Relaxed structures from a DFT study of the gas-phase oxidative addition PtCl2(CO) + NH3 → PtH(NH2)Cl2(CO)

They can include metastable forms and fragments. Learned potentials proposed many of the starting structures.

A free molecule (1 C, 2 Cl, 3 H, 1 N, 1 O and 1 Pt atoms, singlet), relaxed in ωB97X-D3(BJ):
9
pbc="F F F"
Pt -0.027 -0.138 -0.099
C 0.32 -1.49 -1.486
O 0.508 -2.27 -2.276
Cl 1.046 -1.425 1.478
Cl -1.125 1.197 -1.617
H 1.31 0.401 -0.581
N -0.716 0.947 1.305
H -1.057 1.87 1.069
H -0.259 0.908 2.207

The reactants' complex (1 C, 2 Cl, 3 H, 1 N, 1 O and 1 Pt atoms, singlet), relaxed in ωB97X-D3(BJ):
9
pbc="F F F"
Pt -0.272 0.394 -0.224
C -1.243 1.78 -1.004
O -1.831 2.622 -1.479
Cl -0.776 -1.077 -1.914
Cl 0.376 1.688 1.561
N 0.811 -1.156 0.651
H 1.154 -1.79 -0.067
H 1.579 -0.779 1.201
H 0.203 -1.682 1.274
